Relaxed structures: Pm-3m SrZrO3(110) on Pca21 HfO2(110)

3 cells of SrZrO3(110) on 2 of HfO2(110), with [1-11] along [1-10]; the film is strained by +1.0% and −0.7% in the plane and −0.1% along its normal. The learned potential PET-MAD placed the film on the substrate, for up to three pairs of terminations. DFT then relaxed up to 6 Å on each side of the interface, with the rest of the substrate held and the rest of the film rigid, and the same atoms of each slab alone.

The interface (40 Hf, 143 O, 21 Sr and 21 Zr atoms), relaxed in r2SCAN+rVV10:
225
Lattice="0 7.2403 0 -10.0742 0 0 0 0 51.2" pbc="T T F"
O -6.673 0.472 6.904
O -1.636 0.472 6.904
O -8.86 3.314 6.872
O -3.823 3.314 6.872
O -6.254 3.242 7.048
O -1.217 3.242 7.048
Hf -5.096 1.577 7.349
Hf -0.059 1.577 7.349
Hf -10.042 4.904 7.315
Hf -5.005 4.904 7.315
O -9.226 6.813 7.395
O -4.189 6.813 7.395
O -6.809 5.319 8.207
O -1.772 5.319 8.207
Hf -7.547 3.36 8.625
Hf -2.51 3.36 8.625
Hf -7.533 7.155 8.648
Hf -2.496 7.155 8.648
O -8.802 1.675 8.974
O -3.765 1.675 8.974
O -6.259 1.631 9.083
O -1.222 1.631 9.083
O -9.323 4.509 9.075
O -4.286 4.509 9.075
O -8.816 6.786 10.449
O -3.778 6.786 10.449
O -6.851 3.944 10.496
O -1.814 3.944 10.496
O -6.296 6.698 10.59
O -1.259 6.698 10.59
Hf -10.053 1.244 10.762
Hf -5.016 1.244 10.762
Hf -5.059 5.037 10.908
Hf -0.022 5.037 10.908
O -9.371 3.073 11.358
O -4.334 3.073 11.358
O -6.862 1.577 11.802
O -1.824 1.577 11.802
Hf -7.553 6.875 12.308
Hf -2.515 6.875 12.308
Hf -7.553 3.377 12.436
Hf -2.515 3.377 12.436
O -8.813 5.201 12.581
O -3.776 5.201 12.581
O -9.38 0.687 12.656
O -4.343 0.687 12.656
O -6.295 5.086 12.691
O -1.258 5.086 12.691
O -6.862 0.195 14.132
O -1.824 0.195 14.132
O -8.813 3.036 14.097
O -3.776 3.036 14.097
O -6.295 2.921 14.207
O -1.258 2.921 14.207
Hf -10.071 4.745 14.353
Hf -5.034 4.745 14.353
Hf -10.071 1.247 14.481
Hf -5.034 1.247 14.481
O -9.38 6.545 14.987
O -4.343 6.545 14.987
O -6.862 5.05 15.419
O -1.824 5.05 15.419
Hf -7.553 3.107 15.925
Hf -2.515 3.107 15.925
Hf -7.553 6.85 16.053
Hf -2.515 6.85 16.053
O -8.813 1.434 16.198
O -3.776 1.434 16.198
O -6.295 1.319 16.309
O -1.258 1.319 16.309
O -9.38 4.16 16.273
O -4.343 4.16 16.273
O -6.862 3.668 17.749
O -1.824 3.668 17.749
O -8.813 6.509 17.714
O -3.776 6.509 17.714
O -6.295 6.394 17.824
O -1.258 6.394 17.824
Hf -10.071 0.978 17.97
Hf -5.034 0.978 17.97
Hf -10.071 4.721 18.098
Hf -5.034 4.721 18.098
O -9.38 2.781 18.632
O -4.338 2.775 18.585
O -1.803 1.296 19.01
O -6.816 1.285 19.052
Hf -7.535 6.568 19.513
Hf -2.542 6.602 19.529
Hf -7.558 3.041 19.728
Hf -2.571 3.067 19.663
O -8.807 4.928 19.771
O -3.78 4.922 19.781
O -9.241 0.483 19.922
O -4.256 0.487 19.934
O -1.288 4.786 19.892
O -6.271 4.652 19.993
O -6.633 6.888 21.266
O -1.628 7.123 21.271
O -1.263 2.655 21.395
O -3.761 2.879 21.448
O -8.806 2.933 21.479
Hf -0.076 4.472 21.456
O -6.274 2.487 21.555
Hf -10.017 1.055 21.739
Hf -5.034 4.454 21.732
Hf -5.001 0.883 21.84
O -9.396 6.153 22.191
O -4.116 6.203 22.169
O -1.573 4.782 22.827
O -6.697 4.572 22.975
O -8.602 1.015 23.142
Hf -7.6 6.397 23.075
Hf -2.382 6.725 23.135
Hf -2.453 2.912 23.227
O -3.639 1.176 23.389
Hf -7.413 2.586 23.371
O -6.189 0.514 23.605
O -1.106 1.172 23.587
O -4.079 4.075 23.818
O -8.999 3.433 24.408
O -8.024 6.187 24.992
O -6.481 2.34 25.125
O -2.354 6.348 25.068
O -2.05 3.26 25.271
Zr -0.105 2.614 25.84
Zr -3.625 4.916 25.792
Zr -6.88 0.448 25.881
O -5.208 6.146 25.949
Sr -3.607 1.25 26.039
Sr -6.994 4.331 26.145
Sr -0.112 6.374 26.124
O -8.743 1.268 26.392
O -1.283 1.278 27.135
O -4.34 3.565 27.191
O -9.766 4.001 27.227
O -5.86 1.093 27.507
O -2.769 5.852 27.578
O -7.627 6.273 27.588
O -7.029 3.641 28.684
Zr -1.918 0.133 28.802
Zr -5.252 2.563 28.801
Zr -8.618 5.015 28.848
Sr -5.228 6.303 28.817
Sr -8.526 1.223 28.921
Sr -1.968 3.807 28.918
O -0.142 6.313 28.866
O -3.556 1.358 28.95
O -6.098 1.351 30.291
O -1.061 1.351 30.291
O -9.456 3.764 30.291
O -4.419 3.764 30.291
O -7.777 6.178 30.291
O -2.74 6.178 30.291
Zr -6.938 0.144 31.754
O -8.617 1.351 31.754
Sr -3.58 1.351 31.754
Zr -0.222 2.558 31.754
Sr -6.938 3.764 31.754
O -1.901 3.764 31.754
Zr -3.58 4.971 31.754
O -5.259 6.178 31.754
Sr -0.222 6.178 31.754
O -6.098 1.351 33.216
O -1.061 1.351 33.216
O -9.456 3.764 33.216
O -4.419 3.764 33.216
O -7.777 6.178 33.216
O -2.74 6.178 33.216
Zr -1.901 0.144 34.679
Sr -8.617 1.351 34.679
O -3.58 1.351 34.679
Zr -5.259 2.558 34.679
O -6.938 3.764 34.679
Sr -1.901 3.764 34.679
Zr -8.617 4.971 34.679
Sr -5.259 6.178 34.679
O -0.222 6.178 34.679
O -6.098 1.351 36.142
O -1.061 1.351 36.142
O -9.456 3.764 36.142
O -4.419 3.764 36.142
O -7.777 6.178 36.142
O -2.74 6.178 36.142
Zr -6.938 0.144 37.605
O -8.617 1.351 37.605
Sr -3.58 1.351 37.605
Zr -0.222 2.558 37.605
Sr -6.938 3.764 37.605
O -1.901 3.764 37.605
Zr -3.58 4.971 37.605
O -5.259 6.178 37.605
Sr -0.222 6.178 37.605
O -6.098 1.351 39.067
O -1.061 1.351 39.067
O -9.456 3.764 39.067
O -4.419 3.764 39.067
O -7.777 6.178 39.067
O -2.74 6.178 39.067
Sr -8.543 1.494 40.377
Sr -1.827 3.908 40.377
Sr -5.185 6.321 40.377
O -3.636 1.269 40.539
O -6.994 3.683 40.539
O -0.278 6.096 40.539
Zr -1.881 0.173 40.581
Zr -5.239 2.586 40.581
Zr -8.597 5 40.581
O -6.324 1.04 41.658
O -9.682 3.453 41.658
O -2.966 5.867 41.658
O -1.224 1.097 42.257
O -4.582 3.51 42.257
O -7.94 5.923 42.257
Zr -6.818 0.319 43.416
Zr -0.102 2.733 43.416
Zr -3.46 5.146 43.416
Sr -3.502 1.45 43.471
Sr -6.86 3.864 43.471
Sr -0.144 6.277 43.471
O -8.759 1.144 43.621
O -2.043 3.558 43.621
O -5.401 5.971 43.621
O -5.84 1.7 44.328
O -9.198 4.114 44.328
O -2.482 6.527 44.328

The strained slab of Pm-3m SrZrO3(110) alone (63 O, 21 Sr and 21 Zr atoms), relaxed in r2SCAN+rVV10:
105
Lattice="0 7.2403 0 -10.0742 0 0 0 0 33.6" pbc="T T F"
O -5.839 1.699 7.156
O -9.197 4.112 7.156
O -2.481 6.526 7.156
O -8.758 1.147 7.864
O -2.042 3.56 7.864
O -5.4 5.973 7.864
Sr -3.495 1.456 8.005
Sr -6.853 3.87 8.005
Sr -0.137 6.283 8.005
Zr -6.819 0.319 8.065
Zr -0.103 2.732 8.065
Zr -3.461 5.146 8.065
O -1.214 1.11 9.232
O -4.572 3.524 9.232
O -7.93 5.937 9.232
O -6.319 1.046 9.82
O -9.677 3.46 9.82
O -2.961 5.873 9.82
Zr -1.88 0.17 10.903
O -3.631 1.274 10.935
Zr -5.239 2.584 10.903
O -6.989 3.687 10.935
Zr -8.597 4.997 10.903
O -0.273 6.101 10.935
Sr -8.546 1.482 11.092
Sr -1.83 3.895 11.092
Sr -5.188 6.309 11.092
O -6.098 1.35 12.411
O -1.061 1.35 12.411
O -9.456 3.763 12.411
O -4.419 3.763 12.411
O -7.777 6.177 12.411
O -2.74 6.177 12.411
Zr -6.937 0.143 13.874
O -8.616 1.35 13.874
Sr -3.579 1.35 13.874
Zr -0.221 2.557 13.874
Sr -6.937 3.763 13.874
O -1.9 3.763 13.874
Zr -3.579 4.97 13.874
O -5.258 6.177 13.874
Sr -0.221 6.177 13.874
O -6.098 1.35 15.337
O -1.061 1.35 15.337
O -9.456 3.763 15.337
O -4.419 3.763 15.337
O -7.777 6.177 15.337
O -2.74 6.177 15.337
Zr -1.9 0.143 16.799
Sr -8.616 1.35 16.799
O -3.579 1.35 16.799
Zr -5.258 2.557 16.799
O -6.937 3.763 16.799
Sr -1.9 3.763 16.799
Zr -8.616 4.97 16.799
Sr -5.258 6.177 16.799
O -0.221 6.177 16.799
O -6.098 1.35 18.262
O -1.061 1.35 18.262
O -9.456 3.763 18.262
O -4.419 3.763 18.262
O -7.777 6.177 18.262
O -2.74 6.177 18.262
Zr -6.937 0.143 19.725
O -8.616 1.35 19.725
Sr -3.579 1.35 19.725
Zr -0.221 2.557 19.725
Sr -6.937 3.763 19.725
O -1.9 3.763 19.725
Zr -3.579 4.97 19.725
O -5.258 6.177 19.725
Sr -0.221 6.177 19.725
O -6.098 1.35 21.188
O -1.061 1.35 21.188
O -9.456 3.763 21.188
O -4.419 3.763 21.188
O -7.777 6.177 21.188
O -2.74 6.177 21.188
Sr -8.543 1.493 22.497
Sr -1.826 3.907 22.497
Sr -5.184 6.32 22.497
Zr -1.881 0.172 22.701
O -3.636 1.269 22.659
Zr -5.239 2.586 22.701
O -6.994 3.682 22.659
Zr -8.597 4.999 22.701
O -0.278 6.095 22.659
O -6.324 1.039 23.779
O -9.682 3.452 23.779
O -2.966 5.866 23.779
O -1.224 1.096 24.378
O -4.582 3.509 24.378
O -7.94 5.923 24.378
Zr -6.818 0.318 25.537
Zr -0.102 2.732 25.537
Zr -3.46 5.145 25.537
Sr -3.502 1.45 25.591
Sr -6.86 3.863 25.591
Sr -0.144 6.276 25.591
O -8.758 1.143 25.741
O -2.042 3.557 25.741
O -5.4 5.97 25.741
O -5.839 1.699 26.448
O -9.197 4.113 26.448
O -2.481 6.526 26.448

The interface (40 Hf, 143 O, 21 Sr and 21 Zr atoms), relaxed in r2SCAN+rVV10:
225
Lattice="0 7.2403 0 -10.0742 0 0 0 0 51.84" pbc="T T F"
O -7.279 5.448 6.759
O -2.242 5.448 6.759
Hf -7.733 3.586 7.525
Hf -2.696 3.586 7.525
O -8.729 1.646 7.646
O -6.272 1.599 7.644
O -3.692 1.646 7.646
O -1.235 1.599 7.644
Hf -7.48 7.216 7.693
Hf -2.443 7.216 7.693
O -9.501 4.338 7.805
O -4.464 4.338 7.805
O -8.838 6.777 9.146
O -3.801 6.777 9.146
O -6.934 4.017 9.231
O -1.897 4.017 9.231
Hf -10.068 1.331 9.269
Hf -5.031 1.331 9.269
O -6.289 6.713 9.3
O -1.252 6.713 9.3
Hf -10.07 5.002 9.586
Hf -5.033 5.002 9.586
O -9.409 3.06 10.108
O -4.372 3.06 10.108
O -6.886 1.602 10.463
O -1.849 1.602 10.463
Hf -7.582 6.926 11.045
Hf -2.545 6.926 11.045
Hf -7.568 3.368 11.176
Hf -2.531 3.368 11.176
O -8.808 5.207 11.299
O -3.771 5.207 11.299
O -9.385 0.696 11.352
O -4.348 0.696 11.352
O -6.296 5.075 11.401
O -1.259 5.075 11.401
O -6.862 0.195 12.849
O -1.824 0.195 12.849
O -8.813 3.036 12.814
O -3.776 3.036 12.814
O -6.295 2.921 12.924
O -1.258 2.921 12.924
Hf -10.071 4.745 13.07
Hf -5.034 4.745 13.07
Hf -10.071 1.247 13.197
Hf -5.034 1.247 13.197
O -9.38 6.545 13.704
O -4.343 6.545 13.704
O -6.862 5.05 14.136
O -1.824 5.05 14.136
Hf -7.553 3.107 14.642
Hf -2.515 3.107 14.642
Hf -7.553 6.85 14.77
Hf -2.515 6.85 14.77
O -8.813 1.434 14.915
O -3.776 1.434 14.915
O -6.295 1.319 15.026
O -1.258 1.319 15.026
O -9.38 4.16 14.99
O -4.343 4.16 14.99
O -8.813 6.509 16.431
O -3.776 6.509 16.431
O -6.862 3.668 16.466
O -1.824 3.668 16.466
O -6.295 6.394 16.541
O -1.258 6.394 16.541
Hf -10.071 0.978 16.687
Hf -5.034 0.978 16.687
Hf -10.071 4.721 16.814
Hf -5.034 4.721 16.814
O -9.38 2.778 17.321
O -4.343 2.778 17.321
O -6.862 1.283 17.753
O -1.824 1.283 17.753
Hf -7.553 6.581 18.259
Hf -2.515 6.581 18.259
Hf -7.553 3.083 18.387
Hf -2.515 3.083 18.387
O -8.813 4.907 18.532
O -3.776 4.907 18.532
O -9.38 0.393 18.608
O -4.343 0.393 18.608
O -6.295 4.792 18.643
O -1.258 4.792 18.643
O -8.803 2.771 20.055
O -3.798 2.806 20.068
O -1.852 6.968 20.085
O -6.838 7.097 20.056
O -6.303 2.738 20.158
O -1.294 2.659 20.303
Hf -4.979 4.472 20.268
Hf -0.125 0.89 20.399
Hf -5.046 1.012 20.361
Hf -10.071 4.418 20.368
O -9.331 6.249 20.809
O -4.372 6.324 20.88
O -6.543 4.785 21.754
Hf -7.517 2.839 21.881
O -1.483 4.751 21.949
O -3.837 1.176 22.042
Hf -7.603 6.623 22.007
O -6.352 1.094 22.111
O -8.889 1.22 22.118
O -1.445 0.712 22.205
O -3.974 4.336 22.244
Hf -2.771 6.383 22.166
Hf -2.494 2.768 22.33
O -9.089 3.987 22.259
O -9.024 6.28 23.395
O -0.887 2.659 23.573
Hf -0.111 0.61 23.716
Hf -5.374 4.847 23.72
O -6.453 6.509 23.748
Hf -5.093 1.169 23.752
O -6.427 3.018 23.769
Hf -0.113 4.582 23.919
O -3.918 6.529 23.956
O -3.685 2.634 24.108
O -1.287 6.239 24.261
O -8.682 4.66 25.32
O -9.548 0.92 25.585
O -5.262 0.988 25.755
O -1.152 3.865 25.794
O -5.373 4.986 25.849
Sr -3.747 3.078 26.52
Zr -3.999 6.822 26.528
O -2.384 0.729 26.604
Zr -0.496 2.262 26.747
Zr -7.326 4.347 26.686
Sr -0.676 6.032 26.751
Sr -7.42 0.866 26.865
O -8.774 2.995 27.394
O -6.129 3.028 27.833
O -3.094 5.383 27.841
O -7.704 5.789 27.994
O -10.003 0.645 28.245
O -4.807 0.316 28.275
O -1.647 2.805 28.323
O -0.474 5.37 29.442
Zr -5.594 1.912 29.522
Zr -2.277 4.327 29.504
Sr -2.266 0.79 29.562
O -7.4 0.881 29.592
Zr -8.975 6.766 29.557
O -3.99 3.163 29.747
Sr -5.535 5.54 29.698
Sr -9.06 3.031 29.798
O -9.816 0.701 31.017
O -4.779 0.701 31.017
O -6.458 3.114 31.017
O -1.421 3.114 31.017
O -8.137 5.528 31.017
O -3.1 5.528 31.017
Sr -7.298 0.701 32.479
O -2.261 0.701 32.479
Zr -0.582 1.907 32.479
O -8.977 3.114 32.479
Sr -3.94 3.114 32.479
Zr -7.298 4.321 32.479
O -5.619 5.528 32.479
Sr -0.582 5.528 32.479
Zr -3.94 6.734 32.479
O -9.816 0.701 33.942
O -4.779 0.701 33.942
O -6.458 3.114 33.942
O -1.421 3.114 33.942
O -8.137 5.528 33.942
O -3.1 5.528 33.942
O -7.298 0.701 35.405
Sr -2.261 0.701 35.405
Zr -5.619 1.907 35.405
Sr -8.977 3.114 35.405
O -3.94 3.114 35.405
Zr -2.261 4.321 35.405
Sr -5.619 5.528 35.405
O -0.582 5.528 35.405
Zr -8.977 6.734 35.405
O -9.816 0.701 36.867
O -4.779 0.701 36.867
O -6.458 3.114 36.867
O -1.421 3.114 36.867
O -8.137 5.528 36.867
O -3.1 5.528 36.867
Sr -7.298 0.701 38.33
O -2.261 0.701 38.33
Zr -0.582 1.907 38.33
O -8.977 3.114 38.33
Sr -3.94 3.114 38.33
Zr -7.298 4.321 38.33
O -5.619 5.528 38.33
Sr -0.582 5.528 38.33
Zr -3.94 6.734 38.33
O -9.816 0.701 39.793
O -4.779 0.701 39.793
O -6.458 3.114 39.793
O -1.421 3.114 39.793
O -8.137 5.528 39.793
O -3.1 5.528 39.793
Sr -2.335 0.844 41.102
Sr -9.051 3.257 41.102
Sr -5.693 5.671 41.102
O -7.241 0.619 41.264
Zr -5.638 1.936 41.306
O -3.883 3.033 41.264
Zr -2.28 4.35 41.306
O -0.525 5.446 41.264
Zr -8.996 6.763 41.306
O -4.553 0.39 42.384
O -1.196 2.803 42.384
O -7.912 5.217 42.384
O -9.654 0.446 42.983
O -6.295 2.86 42.983
O -2.937 5.273 42.983
Zr -0.701 2.083 44.142
Zr -7.417 4.496 44.142
Zr -4.059 6.91 44.142
Sr -7.375 0.8 44.196
Sr -4.017 3.214 44.196
Sr -0.659 5.627 44.196
O -2.119 0.494 44.346
O -8.835 2.908 44.346
O -5.477 5.321 44.346
O -5.038 1.05 45.053
O -1.68 3.464 45.053
O -8.396 5.877 45.053
